Relaxed crystal structures

PbHSBr (C2/m), relaxed in r2SCAN+rVV10:
{"group": "C2/m", "cell": {"a": 11.46, "b": 4.271, "c": 8.614, "beta": 117.43}, "sites": [["Pb", "4i", 0.1787, 0, 0.203], ["H", "4i", 0.0839, 0, 0.632], ["S", "4i", 0.1783, 0, 0.5804], ["Br", "4i", 0.4098, 0, 0.1292]]}

Pb7S2Br10 (Pm), relaxed in r2SCAN+rVV10:
{"group": "Pm", "cell": {"a": 12.187, "b": 4.305, "c": 12.26, "beta": 119.66}, "sites": [["Pb", "1a", 0.01, 0, 0.01], ["Pb", "1a", 0.1439, 0, 0.7461], ["Pb", "1a", 0.2155, 0, 0.4014], ["Pb", "1a", 0.5652, 0, 0.8223], ["Br", "1a", 0.4846, 0, 0.3499], ["Br", "1a", 0.6087, 0, 0.1004], ["Br", "1a", 0.8381, 0, 0.466], ["S", "1a", 0.2396, 0, -0.0045], ["S", "1a", -0.0286, 0, 0.2211], ["Br", "1a", 0.741, 0, 0.7175], ["Pb", "1b", 0.8443, 0.5, 0.2549], ["Pb", "1b", 0.677, 0.5, 0.5212], ["Pb", "1b", 0.4039, 0.5, 0.1048], ["Br", "1b", 0.4611, 0.5, 0.5998], ["Br", "1b", 0.3685, 0.5, 0.8377], ["Br", "1b", 0.1167, 0.5, 0.5043], ["Br", "1b", 0.7661, 0.5, -0.0362], ["Br", "1b", -0.0092, 0.5, 0.7724], ["Br", "1b", 0.1907, 0.5, 0.1973]]}

PbS (Fm-3m), relaxed in r2SCAN+rVV10:
{"group": "Fm-3m", "cell": {"a": 5.941}, "sites": [["Pb", "4a", 0, 0, 0], ["S", "4b", 0.5, 0.5, 0.5]]}

PbS (Pnma), relaxed in r2SCAN+rVV10:
{"group": "Pnma", "cell": {"a": 11.772, "b": 4.202, "c": 4.236}, "sites": [["Pb", "4c", 0.1253, 0.25, 0.1368], ["S", "4c", 0.8566, 0.25, 0.4208]]}

Pb3S2Br2 (R-3m), relaxed in r2SCAN+rVV10:
{"group": "R-3m", "cell": {"a": 4.254, "c": 39.873}, "sites": [["Pb", "3a", 0, 0, 0], ["Pb", "6c", 0, 0, 0.4184], ["S", "6c", 0, 0, 0.2908], ["Br", "6c", 0, 0, 0.1293]]}

Pb3H2S3Br2 (Cm), relaxed in r2SCAN+rVV10:
{"group": "Cm", "cell": {"a": 7.324, "b": 4.26, "c": 16.598, "beta": 89.23}, "sites": [["Pb", "2a", 0, 0, 0], ["S", "2a", 0.3314, 0, 0.1042], ["Pb", "2a", 0.6621, 0, 0.2051], ["Br", "2a", -0.0068, 0, 0.3136], ["S", "2a", 0.6696, 0, 0.8991], ["Pb", "2a", 0.3379, 0, 0.7949], ["Br", "2a", 0.0072, 0, 0.6902], ["S", "2a", 0.3004, 0, 0.5127], ["H", "2a", 0.1192, 0, 0.5001], ["H", "2a", 0.3397, 0, 0.4334]]}

Pb5S4Br2 (C2/m), relaxed in r2SCAN+rVV10:
{"group": "C2/m", "cell": {"a": 22.364, "b": 4.191, "c": 7.436, "beta": 111.74}, "sites": [["Pb", "2d", 0, 0.5, 0.5], ["Pb", "4i", 0.6649, 0, -0.0223], ["Pb", "4i", 0.1693, 0, 0.5122], ["Br", "4i", 0.5746, 0, 0.2311], ["S", "4i", 0.0898, 0, 0.7252], ["S", "4i", 0.2546, 0, 0.2404]]}

Pb4S3Br2 (Cmcm), relaxed in r2SCAN+rVV10:
{"group": "Cmcm", "cell": {"a": 4.185, "b": 14.541, "c": 17.116}, "sites": [["Pb", "4a", 0, 0, 0], ["Pb", "8f", 0, 0.2438, 0.101], ["Pb", "4c", 0, 0.5529, 0.25], ["S", "4c", 0, 0.1796, 0.25], ["S", "8f", 0, 0.3854, 0.5758], ["Br", "8f", 0, 0.1042, 0.65]]}

Pb3HS3Br (Cm), relaxed in r2SCAN+rVV10:
{"group": "Cm", "cell": {"a": 7.379, "b": 4.297, "c": 13.386, "beta": 99.58}, "sites": [["Pb", "2a", 0, 0, 0], ["S", "2a", 0.3633, 0, 0.1207], ["Pb", "2a", 0.7572, 0, 0.2576], ["S", "2a", 0.1177, 0, 0.3674], ["H", "2a", 0.0939, 0, 0.4653], ["S", "2a", 0.6158, 0, 0.8642], ["Pb", "2a", 0.2485, 0, 0.7436], ["Br", "2a", 0.8668, 0, 0.6026]]}

PbS (Cmcm), relaxed in r2SCAN+rVV10:
{"group": "Cmcm", "cell": {"a": 4.13, "b": 11.734, "c": 4.258}, "sites": [["Pb", "4c", 0, 0.1276, 0.25], ["S", "4c", 0, 0.3562, 0.25]]}
